Relaxed structures from a DFT study of HexSH adsorbed on amorphous HfO2 with 6.7 OH per nm²

They can include metastable forms and reference structures, such as a clean host or a free molecule. Learned potentials proposed many of the starting structures, and made any amorphous part.

A slab (C6H28Hf28O63S), relaxed in r2SCAN+rVV10 with the first 49 atoms held:
126
Lattice="11.0452 0 0 -0.3012 10.8186 0 0 0 37" pbc="T T F"
H 3.936 6.808 5
O 4.146 7.473 5.655
H 0.503 1.544 6.021
H 2.618 3.776 6.006
O 1.034 0.885 6.479
O 1.971 3.436 6.627
H 6.892 8.544 6.691
O 1.544 9.102 6.869
O 9.528 8.735 7.066
Hf 3.057 7.979 7.209
H 4.377 10.627 7.22
O 2.018 6.307 7.3
O 4.565 9.685 7.311
O 6.901 8.257 7.61
Hf -0.088 9.996 7.559
O 10.165 4.413 7.75
Hf 2.333 1.742 7.914
O 4.261 1.958 7.916
Hf 1.026 4.792 7.981
H 6.879 6.044 7.958
O 9.872 0.572 8.287
O 6.962 5.309 8.578
O 7.571 2.533 8.751
Hf 8.725 8.243 8.782
O 1.72 0.124 8.932
Hf 5.617 9.168 9.042
O 1.548 3.061 9.13
Hf 8.717 4.309 9.109
O 3.958 7.954 9.117
Hf 5.618 2.347 9.356
O 9.403 6.454 9.389
O 10.53 9.066 9.431
O 5.564 0.263 9.567
Hf 8.797 1.012 9.78
O 7.66 9.826 9.836
O 0.983 5.385 9.872
O 5.046 4.194 9.951
O 6.887 7.56 9.973
O 9.74 2.813 10.215
Hf 6.206 5.764 10.69
O 1.466 8.172 10.661
Hf 0.733 10.249 10.7
Hf -0.152 6.857 10.828
Hf 0.517 3.438 10.92
O 7.726 4.499 10.956
O 4.279 2.079 11.061
O 6.846 1.814 11.203
Hf 3.387 7.977 11.179
O 5.192 9.052 11.168
O 9.978 0.155 11.24
O 0.988 1.484 11.343
O 4.174 6.112 11.329
O 2.795 10.168 11.546
Hf 5.172 0.301 11.641
O 10.296 5.035 11.596
Hf 4.022 4.003 11.766
O 9.404 8.091 11.795
Hf 7.377 8.712 11.761
O 2.083 3.871 12.17
O 6.742 6.887 12.474
O 6.684 10.461 12.533
Hf 7.478 3.119 12.598
O 5.771 4.244 12.605
O 0.448 9.901 12.725
O 0.396 6.866 12.917
Hf 10.784 1.06 12.974
O 8.851 1.703 13.189
O -0.081 3.149 13.246
O 3.025 8.109 13.243
O 4.398 0.185 13.513
Hf 10.235 5.15 13.58
Hf 10.156 8.59 13.746
Hf 2.243 10.085 13.749
O 8.299 4.659 13.842
H 5.804 4.862 13.917
O 7.952 8.764 13.856
O 3.209 5.196 14.014
O 1.557 1.222 14.08
O 6.553 1.877 14.098
Hf 7.935 0.157 14.209
Hf 1.862 3.32 14.17
O 3.886 2.852 14.318
Hf 7.422 6.695 14.383
Hf 1.943 6.798 14.369
O 9.65 10.518 14.394
O 9.461 6.828 14.618
O 0.749 5.045 14.828
O 5.892 5.301 14.839
O 0.993 8.615 14.854
Hf 4.924 1.308 15.091
H 8.648 3.079 15.52
O 6.14 10.61 15.649
O 3.1 10.662 15.7
Hf 4.202 4.664 15.799
H 6.033 9.669 15.889
O 6.636 7.631 15.966
H 10.848 1.341 16.194
O 2.974 6.461 16.158
O 2.361 3.592 16.262
S 8.551 2.048 16.385
H 2.512 10.668 16.46
O 5.094 2.808 16.602
H 1.714 4.195 16.646
H 6.065 7.113 16.555
H 0.191 7.3 16.83
C 10.307 1.962 16.912
H 10.701 2.978 16.874
H 10.729 9.9 16.908
H 3.16 6.912 16.985
H 5.809 2.857 17.241
H 8.932 8.294 17.264
O 4.92 5.539 17.482
H 10.18 6.215 17.732
C 10.705 7.172 17.773
C 10.421 9.696 17.941
C 9.742 8.329 18.002
H 8.541 10.747 17.971
H 5.563 5.145 18.073
C 10.39 1.398 18.323
H 0.296 9.675 18.54
C 9.519 10.806 18.469
H 0.4 1.401 18.621
H 0.404 7.117 18.573
H 9.869 2.081 18.999
H 9.258 8.215 18.98
H 9.317 10.615 19.528

A slab (C6H28Hf28O63S), relaxed in r2SCAN+rVV10 with the first 49 atoms held:
126
Lattice="11.0452 0 0 -0.3012 10.8186 0 0 0 37" pbc="T T F"
H 3.936 6.808 5
O 4.146 7.473 5.655
H 0.503 1.544 6.021
H 2.618 3.776 6.006
O 1.034 0.885 6.479
O 1.971 3.436 6.627
H 6.892 8.544 6.691
O 1.544 9.102 6.869
O 9.528 8.735 7.066
Hf 3.057 7.979 7.209
H 4.377 10.627 7.22
O 2.018 6.307 7.3
O 4.565 9.685 7.311
O 6.901 8.257 7.61
Hf -0.088 9.996 7.559
O 10.165 4.413 7.75
Hf 2.333 1.742 7.914
O 4.261 1.958 7.916
Hf 1.026 4.792 7.981
H 6.879 6.044 7.958
O 9.872 0.572 8.287
O 6.962 5.309 8.578
O 7.571 2.533 8.751
Hf 8.725 8.243 8.782
O 1.72 0.124 8.932
Hf 5.617 9.168 9.042
O 1.548 3.061 9.13
Hf 8.717 4.309 9.109
O 3.958 7.954 9.117
Hf 5.618 2.347 9.356
O 9.403 6.454 9.389
O 10.53 9.066 9.431
O 5.564 0.263 9.567
Hf 8.797 1.012 9.78
O 7.66 9.826 9.836
O 0.983 5.385 9.872
O 5.046 4.194 9.951
O 6.887 7.56 9.973
O 9.74 2.813 10.215
Hf 6.206 5.764 10.69
O 1.466 8.172 10.661
Hf 0.733 10.249 10.7
Hf -0.152 6.857 10.828
Hf 0.517 3.438 10.92
O 7.726 4.499 10.956
O 4.279 2.079 11.061
O 6.846 1.814 11.203
Hf 3.387 7.977 11.179
O 5.192 9.052 11.168
O 9.989 0.152 11.233
O 0.996 1.483 11.339
O 4.175 6.114 11.332
Hf 5.168 0.299 11.636
O 10.293 5.039 11.592
O 2.8 10.172 11.551
Hf 4.029 3.996 11.777
O 9.401 8.093 11.793
Hf 7.375 8.715 11.761
O 2.085 3.89 12.165
O 6.734 6.892 12.473
O 6.679 10.464 12.536
Hf 7.486 3.125 12.6
O 5.782 4.258 12.604
O 0.456 9.897 12.725
O 0.39 6.869 12.919
Hf 10.79 1.058 12.968
O 8.852 1.696 13.165
O -0.077 3.149 13.214
O 3.017 8.113 13.247
O 4.415 0.174 13.523
Hf 10.226 5.143 13.576
Hf 10.152 8.587 13.743
O 8.289 4.675 13.824
Hf 2.247 10.084 13.752
H 5.817 4.831 13.936
O 7.948 8.764 13.856
O 3.206 5.225 14.019
O 1.568 1.226 14.069
O 6.579 1.907 14.129
Hf 7.939 0.167 14.2
O 3.904 2.878 14.244
Hf 1.854 3.312 14.154
Hf 7.414 6.684 14.37
Hf 1.923 6.807 14.373
O 9.652 10.511 14.369
O 9.452 6.825 14.608
O 0.744 5.042 14.818
O 5.901 5.265 14.863
O 0.988 8.618 14.866
Hf 4.922 1.336 15.066
O 3.102 10.688 15.705
O 6.166 10.67 15.679
Hf 4.171 4.682 15.786
O 6.607 7.632 15.941
H 6.044 9.733 15.921
S 9.262 1.814 16.239
O 2.345 3.576 16.242
O 2.941 6.449 16.182
H 2.483 10.755 16.436
H 6.03 7.123 16.531
O 4.968 2.782 16.631
H 7.792 3.593 16.629
H 1.663 4.154 16.606
H -0.186 6.718 16.775
H 8.912 8.376 16.837
H 3.13 6.909 17.003
H 9.571 0.868 17.146
H 8.572 5.866 17.143
H 10.485 9.09 17.243
C 8.185 2.826 17.304
H 10.484 4.239 17.277
O 4.907 5.51 17.493
H 7.344 2.202 17.604
H 4.866 2.728 17.583
C 9.728 8.37 17.564
C 10.328 6.976 17.695
H 5.684 5.14 17.918
C 9.291 5.893 17.973
C 9.92 4.518 18.176
C 8.913 3.416 18.506
H 0.03 6.967 18.499
H 9.309 8.709 18.517
H 8.709 6.16 18.865
H 9.406 2.6 19.045
H 10.652 4.588 18.987
H 8.157 3.817 19.194

A slab (C6H28Hf28O63S), relaxed in r2SCAN+rVV10 with the first 49 atoms held:
126
Lattice="11.0452 0 0 -0.3012 10.8186 0 0 0 37" pbc="T T F"
H 3.936 6.808 5
O 4.146 7.473 5.655
H 0.503 1.544 6.021
H 2.618 3.776 6.006
O 1.034 0.885 6.479
O 1.971 3.436 6.627
H 6.892 8.544 6.691
O 1.544 9.102 6.869
O 9.528 8.735 7.066
Hf 3.057 7.979 7.209
H 4.377 10.627 7.22
O 2.018 6.307 7.3
O 4.565 9.685 7.311
O 6.901 8.257 7.61
Hf -0.088 9.996 7.559
O 10.165 4.413 7.75
Hf 2.333 1.742 7.914
O 4.261 1.958 7.916
Hf 1.026 4.792 7.981
H 6.879 6.044 7.958
O 9.872 0.572 8.287
O 6.962 5.309 8.578
O 7.571 2.533 8.751
Hf 8.725 8.243 8.782
O 1.72 0.124 8.932
Hf 5.617 9.168 9.042
O 1.548 3.061 9.13
Hf 8.717 4.309 9.109
O 3.958 7.954 9.117
Hf 5.618 2.347 9.356
O 9.403 6.454 9.389
O 10.53 9.066 9.431
O 5.564 0.263 9.567
Hf 8.797 1.012 9.78
O 7.66 9.826 9.836
O 0.983 5.385 9.872
O 5.046 4.194 9.951
O 6.887 7.56 9.973
O 9.74 2.813 10.215
Hf 6.206 5.764 10.69
O 1.466 8.172 10.661
Hf 0.733 10.249 10.7
Hf -0.152 6.857 10.828
Hf 0.517 3.438 10.92
O 7.726 4.499 10.956
O 4.279 2.079 11.061
O 6.846 1.814 11.203
Hf 3.387 7.977 11.179
O 5.192 9.052 11.168
O 9.981 0.157 11.239
O 0.993 1.482 11.342
O 4.175 6.113 11.329
O 2.797 10.167 11.547
Hf 5.175 0.302 11.637
O 10.296 5.038 11.597
Hf 4.027 4.001 11.77
O 9.401 8.091 11.793
Hf 7.375 8.712 11.762
O 2.086 3.879 12.163
O 6.736 6.891 12.476
O 6.682 10.463 12.534
Hf 7.481 3.128 12.6
O 5.775 4.256 12.607
O 0.453 9.898 12.725
O 0.39 6.868 12.919
Hf 10.79 1.059 12.974
O 8.854 1.708 13.187
O -0.076 3.15 13.226
O 3.017 8.108 13.245
O 4.403 0.179 13.513
Hf 10.225 5.144 13.583
Hf 10.155 8.584 13.743
Hf 2.246 10.075 13.748
O 8.284 4.684 13.815
H 5.812 4.854 13.929
O 7.95 8.763 13.856
O 3.205 5.21 14.012
O 1.564 1.226 14.081
O 6.553 1.891 14.102
Hf 7.943 0.165 14.201
Hf 1.857 3.318 14.155
O 3.901 2.869 14.283
Hf 7.422 6.693 14.38
Hf 1.925 6.802 14.376
O 9.653 10.511 14.372
O 9.46 6.828 14.625
O 0.749 5.045 14.82
O 5.896 5.285 14.858
O 0.987 8.612 14.866
Hf 4.922 1.314 15.07
O 3.121 10.637 15.691
O 6.166 10.642 15.672
Hf 4.182 4.665 15.781
H 6.046 9.699 15.895
O 6.626 7.639 15.961
O 2.343 3.59 16.247
O 2.963 6.449 16.169
S 8.916 1.942 16.287
H 7.798 2.678 16.428
H 6.043 7.128 16.542
H 2.543 10.631 16.459
H 0.33 0.564 16.596
O 5.035 2.772 16.634
H 1.664 4.181 16.597
H 3.17 6.897 16.992
H 9.14 9.928 17.059
O 4.878 5.483 17.509
C 0.183 0.182 17.614
H 2.551 1.54 17.562
H 4.908 2.712 17.584
H 0.46 10.07 17.663
C 9.458 10.638 17.828
H 7.768 0.647 17.939
C 8.795 0.999 17.851
H 5.627 5.099 17.968
H 0.305 2.174 18.439
C 0.732 1.182 18.627
C 2.252 1.286 18.583
H 9.019 1.679 18.674
H 2.683 0.306 18.826
H 9.349 10.123 18.789
H 2.504 3.345 19.21
C 2.81 2.345 19.525
H 0.419 0.895 19.64
H 3.903 2.327 19.556
H 2.461 2.191 20.549

A slab (C6H28Hf28O63S), relaxed in r2SCAN+rVV10 with the first 49 atoms held:
126
Lattice="11.0452 0 0 -0.3012 10.8186 0 0 0 37" pbc="T T F"
H 3.936 6.808 5
O 4.146 7.473 5.655
H 0.503 1.544 6.021
H 2.618 3.776 6.006
O 1.034 0.885 6.479
O 1.971 3.436 6.627
H 6.892 8.544 6.691
O 1.544 9.102 6.869
O 9.528 8.735 7.066
Hf 3.057 7.979 7.209
H 4.377 10.627 7.22
O 2.018 6.307 7.3
O 4.565 9.685 7.311
O 6.901 8.257 7.61
Hf -0.088 9.996 7.559
O 10.165 4.413 7.75
Hf 2.333 1.742 7.914
O 4.261 1.958 7.916
Hf 1.026 4.792 7.981
H 6.879 6.044 7.958
O 9.872 0.572 8.287
O 6.962 5.309 8.578
O 7.571 2.533 8.751
Hf 8.725 8.243 8.782
O 1.72 0.124 8.932
Hf 5.617 9.168 9.042
O 1.548 3.061 9.13
Hf 8.717 4.309 9.109
O 3.958 7.954 9.117
Hf 5.618 2.347 9.356
O 9.403 6.454 9.389
O 10.53 9.066 9.431
O 5.564 0.263 9.567
Hf 8.797 1.012 9.78
O 7.66 9.826 9.836
O 0.983 5.385 9.872
O 5.046 4.194 9.951
O 6.887 7.56 9.973
O 9.74 2.813 10.215
Hf 6.206 5.764 10.69
O 1.466 8.172 10.661
Hf 0.733 10.249 10.7
Hf -0.152 6.857 10.828
Hf 0.517 3.438 10.92
O 7.726 4.499 10.956
O 4.279 2.079 11.061
O 6.846 1.814 11.203
Hf 3.387 7.977 11.179
O 5.192 9.052 11.168
O 9.956 0.165 11.262
O 0.982 1.478 11.338
O 4.175 6.114 11.331
O 2.795 10.18 11.547
Hf 5.15 0.299 11.636
O 10.293 5.04 11.593
Hf 7.382 8.693 11.746
Hf 4.029 4 11.777
O 9.406 8.093 11.793
O 2.088 3.886 12.156
O 6.739 6.882 12.469
O 6.692 10.458 12.485
Hf 7.484 3.127 12.601
O 5.783 4.249 12.605
O 0.449 9.906 12.728
O 0.393 6.872 12.916
Hf 10.785 1.062 12.984
O -0.071 3.155 13.212
O 3.019 8.115 13.24
O 8.859 1.727 13.271
O 4.435 0.14 13.533
Hf 10.232 5.152 13.578
O 8.292 4.685 13.825
Hf 10.159 8.595 13.751
O 7.937 8.76 13.841
Hf 2.249 10.087 13.762
H 5.805 4.873 13.917
O 3.213 5.21 14.012
Hf 7.905 0.128 14.14
O 1.56 1.225 14.075
O 6.558 1.865 14.082
O 3.891 2.849 14.238
Hf 1.863 3.326 14.151
Hf 7.43 6.695 14.385
Hf 1.938 6.799 14.369
O 9.623 10.518 14.389
O 9.47 6.836 14.621
O 0.756 5.045 14.814
O 5.891 5.315 14.837
O 0.995 8.624 14.855
Hf 4.917 1.348 15.081
O 3.105 10.701 15.712
O 6.24 10.716 15.715
H 10.574 2.267 15.796
Hf 4.203 4.689 15.803
H 8.248 2.815 15.891
O 6.688 7.611 15.996
H 6.133 9.796 16.019
O 2.388 3.574 16.229
O 2.961 6.476 16.163
H 2.515 10.749 16.471
H 0.358 0.142 16.58
O 5.098 2.845 16.567
H 1.719 4.13 16.645
H 6.105 7.108 16.586
C 8.711 2.425 16.799
C 10.223 2.602 16.782
H 10.446 3.673 16.843
H 8.432 1.372 16.904
H 3.136 6.926 16.993
H 5.835 2.939 17.198
H 0.988 8.7 17.327
O 4.911 5.55 17.489
C 11.034 0.323 17.597
H 9.725 10.707 17.623
H 8.091 4.495 17.813
C 10.983 1.826 17.855
H 0.966 2.202 17.892
H 5.501 5.08 18.082
S 7.896 3.229 18.229
C 0.625 8.902 18.338
H 10.676 8.455 18.416
H 1.879 0.01 18.574
C 0.565 10.402 18.601
H 10.541 2.03 18.836
H 1.275 8.395 19.054
H 0.198 10.591 19.616
